Relaxed structures: P63/mmc Cd(0001) on P63/mmc Ru(0001)

7 cells of Cd(0001) on 9 of Ru(0001), with [1-540] along [11-20]; the film is strained by +2.7% and +2.7% in the plane and −5.8% along its normal. The learned potential PET-MAD placed the film on the substrate, for up to three pairs of terminations. DFT then relaxed up to 6 Å on each side of the interface, with the rest of the substrate held and the rest of the film rigid, and the same atoms of each slab alone.

The interface (Cd35Ru54), relaxed in r2SCAN+rVV10:
89
Lattice="8.0975 0 0 -4.0488 7.0126 0 0 0 38.4" pbc="T T F"
Ru 0.001 1.557 7.566
Ru 2.7 1.557 7.566
Ru 5.399 1.557 7.566
Ru -1.349 3.895 7.566
Ru 1.35 3.895 7.566
Ru 4.05 3.895 7.566
Ru -2.698 6.232 7.566
Ru 0.001 6.232 7.566
Ru 2.7 6.232 7.566
Ru 1.35 0.779 9.618
Ru 4.049 0.779 9.618
Ru 6.748 0.779 9.618
Ru 0 3.117 9.618
Ru 2.699 3.117 9.618
Ru 5.399 3.117 9.618
Ru -1.349 5.455 9.618
Ru 1.35 5.455 9.618
Ru 4.049 5.455 9.618
Ru -0.001 1.557 11.77
Ru 2.699 1.557 11.77
Ru 5.398 1.557 11.77
Ru -1.35 3.895 11.77
Ru 1.349 3.895 11.77
Ru 4.048 3.895 11.77
Ru -2.7 6.232 11.77
Ru -0.001 6.232 11.77
Ru 2.699 6.232 11.77
Ru 1.371 0.763 13.933
Ru 4.072 0.764 13.93
Ru 6.768 0.764 13.932
Ru 0.026 3.101 13.926
Ru 2.725 3.098 13.93
Ru 5.423 3.103 13.931
Ru -1.322 5.442 13.935
Ru 1.377 5.438 13.934
Ru 4.073 5.439 13.942
Ru 0 1.546 16.04
Ru 2.71 1.54 16.05
Ru 5.395 1.556 16.046
Ru -1.336 3.897 16.038
Ru 1.369 3.883 16.04
Ru 0.021 6.234 16.05
Ru 4.056 3.889 16.061
Ru -2.688 6.226 16.062
Ru 2.706 6.231 16.061
Ru 1.33 0.768 18.098
Ru 4.055 0.776 18.143
Ru 6.749 0.787 18.104
Ru 0.011 3.106 18.054
Ru 2.701 3.098 18.101
Ru 5.423 3.131 18.096
Ru -1.319 5.437 18.099
Ru 1.381 5.421 18.106
Ru 4.066 5.443 18.135
Cd 7.893 0.132 20.526
Cd 2.484 1.44 20.511
Cd 5.402 1.809 20.509
Cd 2.694 4.444 20.521
Cd -2.495 4.787 20.515
Cd 0.206 6.1 20.509
Cd 0.001 3.127 20.716
Cd 5.79 0.423 23.049
Cd -1.203 6.488 23.044
Cd 0.612 1.46 23.106
Cd 3.503 2.497 23.05
Cd -1.755 3.448 23.105
Cd 1.152 4.505 23.105
Cd 4.053 5.472 23.056
Cd 7.545 0.137 25.586
Cd 2.339 1.139 25.586
Cd 5.231 2.14 25.586
Cd 0.026 3.142 25.586
Cd 2.918 4.144 25.586
Cd -2.288 5.146 25.586
Cd 0.604 6.148 25.586
Cd 5.81 0.47 28.161
Cd 0.604 1.472 28.161
Cd 3.496 2.474 28.161
Cd -1.709 3.476 28.161
Cd 1.183 4.477 28.161
Cd 4.075 5.479 28.161
Cd -1.131 6.481 28.161
Cd 7.545 0.137 30.847
Cd 2.34 1.139 30.847
Cd 5.232 2.141 30.847
Cd 0.026 3.142 30.847
Cd 2.918 4.144 30.847
Cd -2.287 5.146 30.847
Cd 0.605 6.148 30.847

The strained slab of P63/mmc Cd(0001) alone (Cd35), relaxed in r2SCAN+rVV10:
35
Lattice="8.0975 0 0 -4.0488 7.0126 0 0 0 24" pbc="T T F"
Cd 7.523 0.114 6.741
Cd 2.317 1.116 6.741
Cd 5.209 2.118 6.741
Cd 0.003 3.12 6.741
Cd 2.895 4.122 6.741
Cd -2.31 5.123 6.741
Cd 0.582 6.125 6.741
Cd 5.787 0.449 9.427
Cd 0.582 1.451 9.427
Cd 3.474 2.453 9.427
Cd -1.732 3.455 9.427
Cd 1.16 4.457 9.427
Cd 4.052 5.458 9.427
Cd -1.154 6.46 9.427
Cd 7.522 0.115 11.998
Cd 2.317 1.117 11.998
Cd 5.209 2.119 11.998
Cd 0.003 3.12 11.998
Cd 2.895 4.122 11.998
Cd -2.31 5.124 11.998
Cd 0.581 6.126 11.998
Cd 5.787 0.448 14.573
Cd 0.582 1.45 14.573
Cd 3.474 2.452 14.573
Cd -1.732 3.454 14.573
Cd 1.16 4.456 14.573
Cd 4.052 5.457 14.573
Cd -1.154 6.459 14.573
Cd 7.523 0.115 17.259
Cd 2.317 1.117 17.259
Cd 5.209 2.119 17.259
Cd 0.004 3.121 17.259
Cd 2.896 4.122 17.259
Cd -2.31 5.124 17.259
Cd 0.582 6.126 17.259
